Relaxed structures: I4/mmm In(101) on Pm-3m CoAl(100)

5 cells of In(101) on 6 of CoAl(100), with [1-3-1] along [010]; the film is strained by +1.8% and −1.8% in the plane and +0.4% along its normal. The learned potential PET-MAD placed the film on the substrate, for up to three pairs of terminations. DFT then relaxed up to 6 Å on each side of the interface, with the rest of the substrate held and the rest of the film rigid, and the same atoms of each slab alone.

The interface (Al30Co30In25), relaxed in r2SCAN+rVV10:
85
Lattice="-5.633 0 0 -2.8165 -8.4495 0 0 0 38.4" pbc="T T F"
Al -7.043 -7.04 6.64
Al -4.226 -7.04 6.64
Al -4.226 -4.224 6.64
Al -1.41 -4.224 6.64
Al -4.226 -1.407 6.64
Al -1.41 -1.407 6.64
Co -5.634 -5.634 7.964
Co -2.817 -5.634 7.964
Co -5.634 -2.817 7.964
Co -2.817 -2.817 7.964
Co -2.817 0 7.964
Co -0.001 0 7.964
Al -7.042 -7.042 9.418
Al -4.225 -7.042 9.418
Al -4.225 -4.225 9.418
Al -1.409 -4.225 9.418
Al -4.225 -1.409 9.418
Al -1.409 -1.409 9.418
Co -5.632 -5.633 10.809
Co -2.816 -5.633 10.809
Co -5.632 -2.816 10.809
Co -2.816 -2.816 10.809
Co -5.632 0 10.809
Co -2.816 0 10.809
Al -7.041 -7.041 12.211
Al -4.225 -7.041 12.211
Al -4.225 -4.225 12.211
Al -1.408 -4.225 12.211
Al -4.225 -1.408 12.211
Al -1.408 -1.408 12.211
Co -5.633 -5.633 13.619
Co -2.817 -5.633 13.619
Co -5.633 -2.816 13.619
Co -2.817 -2.816 13.619
Co -2.817 0 13.619
Co 0 0 13.619
Al -7.042 -7.043 15.046
Al -4.225 -7.043 15.041
Al -4.225 -4.228 15.044
Al -1.408 -4.224 15.044
Al -4.225 -1.412 15.044
Al -1.408 -1.409 15.044
Co -5.638 -5.634 16.429
Co -2.812 -5.633 16.429
Co -5.633 -2.82 16.437
Co -2.817 -2.82 16.437
Co -5.628 -0.006 16.427
Co -2.822 -0.006 16.428
Al -4.224 -7.046 17.84
Al -7.043 -7.047 17.925
Al -7.04 -4.234 17.904
Al -4.226 -4.223 17.879
Al -4.227 -1.41 17.902
Al -1.407 -1.421 17.878
Co -5.595 -8.447 19.208
Co -2.859 -8.446 19.214
Co -5.592 -5.652 19.216
Co -2.857 -5.646 19.213
Co -5.633 -2.824 19.263
Co -2.817 -2.823 19.256
In -4.229 -7.053 20.967
In -4.225 -4.092 21.011
In -1.411 -1.563 21.018
In -4.227 -0.988 21.025
In -7.043 -4.684 21.051
In -6.874 -5.653 23.829
In -4.061 -7.244 23.877
In -4.098 -3.865 23.92
In -1.272 -2.195 23.892
In -4.081 -0.458 23.884
In -6.088 -7.087 26.518
In -3.272 -5.397 26.518
In -6.088 -3.707 26.518
In -3.272 -2.017 26.518
In -0.455 -0.328 26.518
In -7.979 -7.075 29.157
In -5.162 -5.385 29.157
In -2.346 -3.695 29.157
In -5.162 -2.005 29.157
In -2.346 -0.315 29.157
In -4.244 -7.054 31.866
In -7.06 -5.364 31.866
In -4.244 -3.674 31.866
In -1.427 -1.984 31.866
In -4.244 -0.294 31.866

The strained slab of I4/mmm In(101) alone (In25), relaxed in r2SCAN+rVV10:
25
Lattice="-5.633 0 0 -2.8165 -8.4495 0 0 0 24" pbc="T T F"
In -7.739 -7.248 6.609
In -4.923 -5.559 6.607
In -2.107 -3.868 6.607
In -4.923 -2.178 6.611
In -2.106 -0.488 6.613
In -4.143 -7.231 9.302
In -6.959 -5.542 9.301
In -4.143 -3.853 9.301
In -1.327 -2.163 9.303
In -4.143 -0.472 9.303
In -6.009 -7.157 11.989
In -3.193 -5.467 11.989
In -6.009 -3.777 11.989
In -3.193 -2.087 11.989
In -0.377 -0.397 11.989
In -7.9 -7.145 14.628
In -5.083 -5.455 14.628
In -2.267 -3.765 14.628
In -5.083 -2.075 14.628
In -2.267 -0.385 14.628
In -4.165 -7.124 17.337
In -6.981 -5.434 17.337
In -4.165 -3.744 17.337
In -1.348 -2.054 17.337
In -4.165 -0.364 17.337
